Relaxed crystal structures

ZnSnSiO5 (Cmme), relaxed in r2SCAN+rVV10:
{"group": "Cmme", "cell": {"a": 9.305, "b": 9.847, "c": 4.118}, "sites": [["Zn", "4c", 0, 0, 0], ["Sn", "4g", 0, 0.25, 0.3523], ["Si", "4b", 0.25, 0, 0.5], ["O", "4g", 0, 0.25, 0.8353], ["O", "16o", 0.1458, 0.0948, 0.2792]]}

ZnSnSiO5 (Pnnm), relaxed in r2SCAN+rVV10:
{"group": "Pnnm", "cell": {"a": 8.05, "b": 8.342, "c": 6.115}, "sites": [["Sn", "4e", 0, 0, 0.2406], ["Zn", "4g", 0.3654, 0.1303, 0.5], ["Si", "4g", 0.2379, 0.2507, 0], ["O", "4g", 0.4035, 0.3656, 0.5], ["O", "4g", 0.4227, 0.3527, 0], ["O", "4g", 0.1105, 0.3958, 0], ["O", "8h", 0.2207, 0.1393, 0.2211]]}

ZnSnSiO5 (P21/c), relaxed in r2SCAN+rVV10:
{"group": "P2_1/c", "cell": {"a": 7.469, "b": 8.162, "c": 7.403, "beta": 119}, "sites": [["Sn", "4e", 0.2529, 0.7555, 0.0006], ["Si", "4e", 0.2468, 0.3953, 0.2423], ["Zn", "4e", 0.2409, 0.0697, 0.2843], ["O", "4e", 0.2555, 0.8425, 0.253], ["O", "4e", 0.433, 0.26, 0.3494], ["O", "4e", 0.0616, 0.2583, 0.1434], ["O", "4e", 0.2609, 0.503, 0.0643], ["O", "4e", 0.2257, 0.5089, 0.4078]]}

ZnSnSiO5 (C2/c), relaxed in r2SCAN+rVV10:
{"group": "C2/c", "cell": {"a": 7.469, "b": 8.175, "c": 7.351, "beta": 118.88}, "sites": [["Sn", "4b", 0, 0.5, 0], ["Si", "4e", 0, 0.1463, 0.25], ["Zn", "4e", 0, 0.819, 0.25], ["O", "4e", 0, 0.5915, 0.25], ["O", "8f", 0.1856, 0.0096, 0.3518], ["O", "8f", 0.0158, 0.2554, 0.0743]]}

ZnSnSiO5 (Pnma), relaxed in r2SCAN+rVV10:
{"group": "Pnma", "cell": {"a": 7.403, "b": 6.539, "c": 8.168}, "sites": [["Sn", "4c", 0.1282, 0.25, 0.2506], ["Si", "4c", 0.8823, 0.25, 0.8949], ["Zn", "4c", 0.3426, 0.25, 0.9306], ["O", "4c", 0.3792, 0.25, 0.1577], ["O", "4c", 0.0702, 0.25, -0.0014], ["O", "4c", 0.7086, 0.25, 0.0125], ["O", "8d", 0.1231, 0.564, 0.2416]]}

ZnSnSiO5 (Pcca), relaxed in r2SCAN+rVV10:
{"group": "Pcca", "cell": {"a": 4.989, "b": 5.002, "c": 16.188}, "sites": [["Sn", "4d", 0.25, 0, 0.0587], ["Zn", "4e", 0.25, 0.5, 0.9118], ["Si", "4e", 0.25, 0.5, 0.1962], ["O", "8f", 0.9253, 0.2173, 0.0385], ["O", "8f", 0.4055, 0.2764, 0.1414], ["O", "4c", 0, 0.3701, 0.25]]}

ZnSnSiO5 (Pnma), relaxed in r2SCAN+rVV10:
{"group": "Pbnm", "cell": {"a": 7.995, "b": 7.936, "c": 6.222}, "sites": [["Sn", "4a", 0, 0, 0], ["Zn", "4c", 0.1231, 0.3575, 0.25], ["Si", "4c", 0.1597, 0.336, 0.75], ["O", "4c", 0.3645, 0.3861, 0.75], ["O", "4c", 0.3529, 0.4382, 0.25], ["O", "4c", 0.4363, 1.0077, 0.75], ["O", "8d", 0.1293, 0.2235, 0.531]]}

MgSnSiO5 (Pnma), relaxed in r2SCAN+rVV10:
{"group": "Pbnm", "cell": {"a": 7.809, "b": 8.078, "c": 6.258}, "sites": [["Sn", "4a", 0, 0, 0], ["Mg", "4c", 0.1146, 0.3451, 0.25], ["Si", "4c", 0.1591, 0.3292, 0.75], ["O", "4c", 0.3701, 0.3774, 0.75], ["O", "4c", 0.3491, 0.4395, 0.25], ["O", "4c", 0.4423, 0.9955, 0.75], ["O", "8d", 0.1314, 0.2193, 0.5317]]}

MgSnSiO5 (Pnnm), relaxed in r2SCAN+rVV10:
{"group": "Pnnm", "cell": {"a": 8.045, "b": 8.346, "c": 6.095}, "sites": [["Sn", "4e", 0, 0, 0.2401], ["Mg", "4g", 0.3666, 0.1291, 0.5], ["Si", "4g", 0.2369, 0.2503, 0], ["O", "4g", 0.4053, 0.3644, 0.5], ["O", "4g", 0.4227, 0.3525, 0], ["O", "4g", 0.11, 0.3947, 0], ["O", "8h", 0.2226, 0.1388, 0.2224]]}

ZnSnSiO5 (Pnna), relaxed in r2SCAN+rVV10:
{"group": "Pnna", "cell": {"a": 12.319, "b": 11.398, "c": 6.138}, "sites": [["Zn", "8e", 0.1084, 0.122, 0.4976], ["Sn", "4a", 0, 0, 0], ["Sn", "4d", 0.3765, 0.25, 0.25], ["Si", "4c", 0.25, 0, 0.1528], ["Si", "4d", 0.9277, 0.25, 0.25], ["O", "8e", 0.0021, 0.1227, 0.7325], ["O", "8e", 0.0081, 0.1352, 0.2441], ["O", "8e", 0.1535, 0.5069, 0.52], ["O", "8e", 0.1559, 0.7422, 0.5529], ["O", "8e", 0.2391, 0.1147, 0.3135]]}

ZnSnSiO5 (P-1), relaxed in r2SCAN+rVV10:
{"group": "P-1", "cell": {"a": 4.797, "b": 6.413, "c": 32.208, "alpha": 93.79, "beta": 90.66, "gamma": 89.25}, "sites": [["Sn", "2i", 0.0002, 0.2494, 0.0001], ["Sn", "2i", 0.5064, 0.024, 0.0738], ["Sn", "2i", 0.5047, 0.5246, 0.0727], ["Sn", "2i", 0.0082, 0.3032, 0.1465], ["Sn", "2i", 0.0114, 0.7948, 0.1472], ["Si", "2i", 0.5036, 0.0688, 0.1987], ["Si", "2i", 0.669, 0.0132, 0.2884], ["Si", "2i", 0.1895, 0.7353, 0.2995], ["Si", "2i", 0.8498, 0.212, 0.3683], ["Si", "2i", 0.3492, 0.74, 0.4698], ["Zn", "2i", 0.4976, 0.5645, 0.2169], ["Zn", "2i", 0.3381, 0.9381, 0.3845], ["Zn", "2i", 0.3391, 0.4776, 0.3849], ["Zn", "2i", 0.8418, 0.9912, 0.4488], ["Zn", "2i", 0.8503, 0.474, 0.4504], ["O", "2i", 0.8078, 0.0102, 0.0286], ["O", "2i", 0.808, 0.5103, 0.0281], ["O", "2i", 0.3086, 0.2652, 0.045], ["O", "2i", 0.3093, 0.7663, 0.0447], ["O", "2i", 0.7023, 0.2868, 0.1013], ["O", "2i", 0.7028, 0.7788, 0.1015], ["O", "2i", 0.1948, 0.0375, 0.1173], ["O", "2i", 0.2093, 0.5396, 0.1192], ["O", "2i", 0.7796, 0.0559, 0.1677], ["O", "2i", 0.8276, 0.5601, 0.1786], ["O", "2i", 0.3274, 0.2803, 0.1894], ["O", "2i", 0.3286, 0.8517, 0.1915], ["O", "2i", 0.6648, 0.1006, 0.2422], ["O", "2i", 0.3031, 0.5622, 0.2659], ["O", "2i", 0.8633, 0.8044, 0.2895], ["O", "2i", 0.351, 0.9569, 0.2965], ["O", "2i", 0.7622, 0.2052, 0.3195], ["O", "2i", 0.2298, 0.691, 0.3487], ["O", "2i", 0.1842, 0.2066, 0.3724], ["O", "2i", 0.733, 0.0072, 0.3896], ["O", "2i", 0.7365, 0.4276, 0.3915], ["O", "2i", 0.2402, 0.9362, 0.444], ["O", "2i", 0.2458, 0.5246, 0.445], ["O", "2i", 0.6868, 0.7407, 0.4686], ["O", "2i", 0.7691, 0.2427, 0.4831]]}

ZnSnSiO5 (P-1), relaxed in r2SCAN+rVV10:
{"group": "P-1", "cell": {"a": 5.254, "b": 5.565, "c": 7.284, "alpha": 74.15, "beta": 107.18, "gamma": 78.81}, "sites": [["Sn", "1e", 0.5, 0.5, 0], ["Sn", "1h", 0.5, 0.5, 0.5], ["Si", "2i", 0.1813, 0.1501, 0.2392], ["Zn", "2i", 0.79, 0.8467, 0.2919], ["O", "2i", 0.6331, 0.5663, 0.2652], ["O", "2i", 0.1707, 0.8511, 0.3481], ["O", "2i", 0.8857, 0.2865, 0.054], ["O", "2i", 0.4383, 0.147, 0.1538], ["O", "2i", 0.2422, 0.2795, 0.4184]]}

ZnSnSiO5 (P21/c), relaxed in r2SCAN+rVV10:
{"group": "P2_1/n", "cell": {"a": 7.478, "b": 8.173, "c": 7.379, "beta": 119.02}, "sites": [["Sn", "2c", 0, 0.5, 0], ["Sn", "2b", 0, 0.5, 0.5], ["Si", "4e", 0.0007, 0.146, 0.2518], ["Zn", "4e", 1.0041, 0.8195, 0.2823], ["O", "4e", 0.0029, 0.5923, 0.2518], ["O", "4e", 0.1864, 0.0103, 0.3572], ["O", "4e", 0.815, 0.009, 0.1538], ["O", "4e", 0.0167, 0.2593, 0.0829], ["O", "4e", 0.985, 0.2528, 0.4309]]}

ZnSnSiO5 (P-1), relaxed in r2SCAN+rVV10:
{"group": "P-1", "cell": {"a": 7.551, "b": 8.402, "c": 6.031, "alpha": 91.19, "beta": 100.84, "gamma": 106.71}, "sites": [["Sn", "2i", 0.34, 0.6962, 0.4642], ["Zn", "2i", 0.3022, 0.6843, 0.9481], ["Zn", "2i", 0.1035, 0.3833, 0.6325], ["Sn", "2i", 0.1233, 0.9235, 0.1724], ["Si", "2i", 0.2909, 0.0641, 0.7162], ["Si", "2i", 0.2876, 0.3357, 0.1757], ["O", "2i", 0.1052, 0.1578, 0.1286], ["O", "2i", 0.1353, 0.6907, 0.1832], ["O", "2i", 0.2772, 0.4393, 0.9581], ["O", "2i", 0.2885, 0.9524, 0.9331], ["O", "2i", 0.1071, 0.1349, 0.6699], ["O", "2i", 0.1343, 0.6331, 0.6386], ["O", "2i", 0.2887, 0.4414, 0.4063], ["O", "2i", 0.2963, 0.9534, 0.488], ["O", "2i", 0.4731, 0.2663, 0.2371], ["O", "2i", 0.4838, 0.2216, 0.7506]]}

ZnSnSiO5 (P-1), relaxed in r2SCAN+rVV10:
{"group": "P-1", "cell": {"a": 7.509, "b": 10.309, "c": 12.099, "alpha": 126.19, "beta": 101.34, "gamma": 95.85}, "sites": [["Zn", "2i", 0.3402, 0.6985, 0.3295], ["Zn", "2i", 0.3585, 0.7087, 0.8369], ["Sn", "2i", 0.2966, 0.7029, 0.5782], ["Sn", "2i", 0.308, 0.6977, 0.0744], ["Sn", "2i", 0.0846, 0.3691, 0.2495], ["Zn", "2i", 0.1241, 0.38, 0.7465], ["Sn", "2i", 0.1101, 0.9285, 0.302], ["Zn", "2i", 0.1545, 0.9485, 0.828], ["Si", "2i", 0.2974, 0.0639, 0.1397], ["Si", "2i", 0.2968, 0.0634, 0.6346], ["Si", "2i", 0.2812, 0.33, 0.0056], ["Si", "2i", 0.297, 0.3364, 0.5137], ["O", "2i", 0.1061, 0.1583, 0.8885], ["O", "2i", 0.1213, 0.167, 0.4068], ["O", "2i", 0.1364, 0.6936, 0.1849], ["O", "2i", 0.1309, 0.6994, 0.6933], ["O", "2i", 0.2732, 0.4454, 0.4537], ["O", "2i", 0.279, 0.4492, 0.9592], ["O", "2i", 0.2883, 0.9448, 0.6822], ["O", "2i", 0.2887, 0.9471, 0.1919], ["O", "2i", 0.1118, 0.1371, 0.1537], ["O", "2i", 0.1137, 0.1411, 0.6531], ["O", "2i", 0.1202, 0.6205, 0.3846], ["O", "2i", 0.1314, 0.6292, 0.8859], ["O", "2i", 0.2724, 0.4242, 0.1693], ["O", "2i", 0.3017, 0.4487, 0.6788], ["O", "2i", 0.2938, 0.9565, 0.4681], ["O", "2i", 0.3049, 0.9515, 0.9785], ["O", "2i", 0.4786, 0.273, -0.0004], ["O", "2i", 0.4957, 0.2817, 0.5064], ["O", "2i", 0.486, 0.2243, 0.2477], ["O", "2i", 0.4851, 0.2231, 0.7407]]}

ZnSnSiO5 (P1), relaxed in r2SCAN+rVV10:
{"group": "P1", "cell": {"a": 7.514, "b": 8.326, "c": 6.044, "alpha": 90.22, "beta": 101.09, "gamma": 105.77}, "sites": [["Zn", "1a", 0.345, 0.7, 0.46], ["Zn", "1a", 0.6475, 0.2923, 0.5327], ["Sn", "1a", 0.3108, 0.6974, 0.9508], ["Sn", "1a", 0.7032, 0.2961, 0.0435], ["Sn", "1a", 0.0863, 0.3694, 0.6267], ["Zn", "1a", 0.8734, 0.6175, 0.3729], ["Sn", "1a", 0.1043, 0.9218, 0.1683], ["Zn", "1a", 0.8421, 0.0466, 0.7905], ["Si", "1a", 0.2924, 0.0621, 0.7028], ["Si", "1a", 0.6991, 0.9367, 0.2842], ["Si", "1a", 0.2899, 0.3268, 0.1882], ["Si", "1a", 0.713, 0.6604, 0.8145], ["O", "1a", 0.1137, 0.1589, 0.138], ["O", "1a", 0.8884, 0.8336, 0.8757], ["O", "1a", 0.1365, 0.6902, 0.174], ["O", "1a", 0.8704, 0.3001, 0.8089], ["O", "1a", 0.2734, 0.4407, 0.9652], ["O", "1a", 0.7195, 0.5449, 0.0326], ["O", "1a", 0.2823, 0.9416, 0.9205], ["O", "1a", 0.7061, 0.0511, 0.0646], ["O", "1a", 0.1094, 0.1368, 0.6649], ["O", "1a", 0.8822, 0.8587, 0.3296], ["O", "1a", 0.1307, 0.621, 0.649], ["O", "1a", 0.8762, 0.3703, 0.3531], ["O", "1a", 0.2821, 0.4284, 0.4158], ["O", "1a", 0.7101, 0.5558, 0.5903], ["O", "1a", 0.2864, 0.9522, 0.4782], ["O", "1a", 0.6894, 0.045, 0.4971], ["O", "1a", 0.4887, 0.2765, 0.2248], ["O", "1a", 0.5171, 0.7223, 0.7673], ["O", "1a", 0.485, 0.2169, 0.7613], ["O", "1a", 0.5144, 0.7712, 0.2347]]}
